Relaxed point defects in K2Be2O3 (P21/c)

Each is one defect in a periodic cell, named by the atoms that it adds and removes. Nearby atoms may have rearranged, and its site needn't be the most stable one. Unless it was free, the lattice is the bulk crystal's, which may come from another functional.

N in place of one O atom (Be16K16NO23, charge -1), loosely relaxed in r2SCAN:
56
Lattice="-9.8397 0 0.0125 -2.209 8.0222 -5.6408 -2.209 -8.0222 -5.6408" pbc="T T T"
Be -7.858 -0.034 -11.247
O -4.419 -0.037 -11.25
O -6.891 0.532 -10.15
O -11.8 0.383 -10.13
K -4.409 1.286 -8.853
K -9.461 1.213 -8.841
Be -4.297 -3.913 -8.468
Be -9.218 -3.931 -8.446
O -10.677 3.881 -8.405
Be -7.248 3.924 -8.438
Be -9.216 4.039 -8.396
O -5.793 4.116 -8.345
K -7.029 -1.175 -8.077
K -11.956 -1.252 -8.024
O -8.232 -4.521 -7.381
O -3.346 -4.545 -7.395
O -8.234 3.483 -7.303
O -3.341 3.494 -7.328
O -4.651 -0.454 -6.769
O -9.556 -0.484 -6.749
K -10.777 -5.26 -6.033
K -5.85 -5.179 -6.034
K -10.869 2.767 -6.021
K -5.8 2.809 -6.033
Be -8.608 -7.967 -5.657
O -7.127 -7.988 -5.653
O -12.032 0.093 -5.681
Be -8.594 0.094 -5.656
Be -3.672 0.116 -5.686
Be -3.682 -7.9 -5.644
Be -10.558 -0.094 -5.603
Be -5.635 -0.089 -5.607
O -7.113 0.009 -5.621
Be -10.572 7.875 -5.59
K -8.439 5.186 -5.267
K -3.48 5.245 -5.327
K -8.453 -2.844 -5.213
K -3.458 -2.807 -5.239
O -9.589 0.494 -4.515
O -4.656 0.463 -4.512
N -10.92 -3.453 -4
O -6.02 -3.561 -3.9
O -10.921 4.516 -3.938
O -6.025 4.542 -3.94
K -7.222 1.179 -3.186
K -2.27 1.193 -3.223
Be -9.977 -4.108 -2.882
Be -9.964 3.887 -2.862
Be -5.044 3.949 -2.872
O -3.567 4.054 -2.86
Be -2.073 -3.847 -2.823
O -8.485 3.961 -2.841
K -9.799 -1.208 -2.436
K -4.766 -1.246 -2.421
O -7.369 -0.506 -1.11
O -2.446 -0.42 -1.105

N in place of one O atom (Be16K16NO23, charge +1, atomic moments summing to 1.4 μB), loosely relaxed in r2SCAN:
56
Lattice="-9.8397 0 0.0125 -2.209 8.0222 -5.6408 -2.209 -8.0222 -5.6408" pbc="T T T"
Be -12.76 -0.053 -11.206
O -14.24 0.029 -11.244
O -6.882 0.463 -10.164
O -11.785 0.564 -10.142
K -9.373 1.16 -8.822
K -4.556 1.185 -8.826
Be -9.213 -3.938 -8.473
Be -12.053 3.924 -8.505
Be -7.314 3.857 -8.487
O -5.77 -3.968 -8.372
Be -4.289 -3.919 -8.413
O -5.854 3.921 -8.428
K -11.969 -1.2 -8.074
K -7.02 -1.211 -8.073
O -3.326 3.645 -7.514
O -8.271 -4.531 -7.367
O -3.286 -4.503 -7.357
O -8.283 3.513 -7.324
O -9.564 -0.542 -6.721
O -4.64 -0.502 -6.746
K -10.777 -5.284 -6.148
K -5.93 -5.348 -6.048
K -10.594 2.807 -5.973
K -6.037 2.757 -5.958
Be -3.673 -7.957 -5.658
O -12.031 0.072 -5.652
Be -3.671 0.107 -5.668
Be -8.588 -7.885 -5.647
Be -10.56 -0.087 -5.601
Be -5.636 -0.094 -5.612
O -7.115 -0.022 -5.633
Be -8.596 0.053 -5.641
Be -5.633 7.879 -5.602
K -3.805 -2.836 -5.35
K -8.218 -2.784 -5.331
K -8.36 5.3 -5.259
K -3.46 5.213 -5.207
O -9.585 0.475 -4.505
O -4.671 0.496 -4.526
O -6.017 -3.581 -3.961
N -10.988 -3.413 -3.928
O -10.959 4.493 -3.935
O -5.978 4.511 -3.937
K -7.179 1.18 -3.207
K -2.263 1.184 -3.177
Be -9.959 3.908 -2.883
O -8.478 3.956 -2.916
O -8.445 -3.892 -2.804
Be -6.983 -3.899 -2.789
Be -5.035 3.925 -2.829
Be -2.255 -3.822 -2.741
K -4.854 -1.202 -2.425
K -9.636 -1.139 -2.35
O -2.421 -0.572 -1.094
O -7.357 -0.448 -1.08
O -4.901 -0.002 0.002
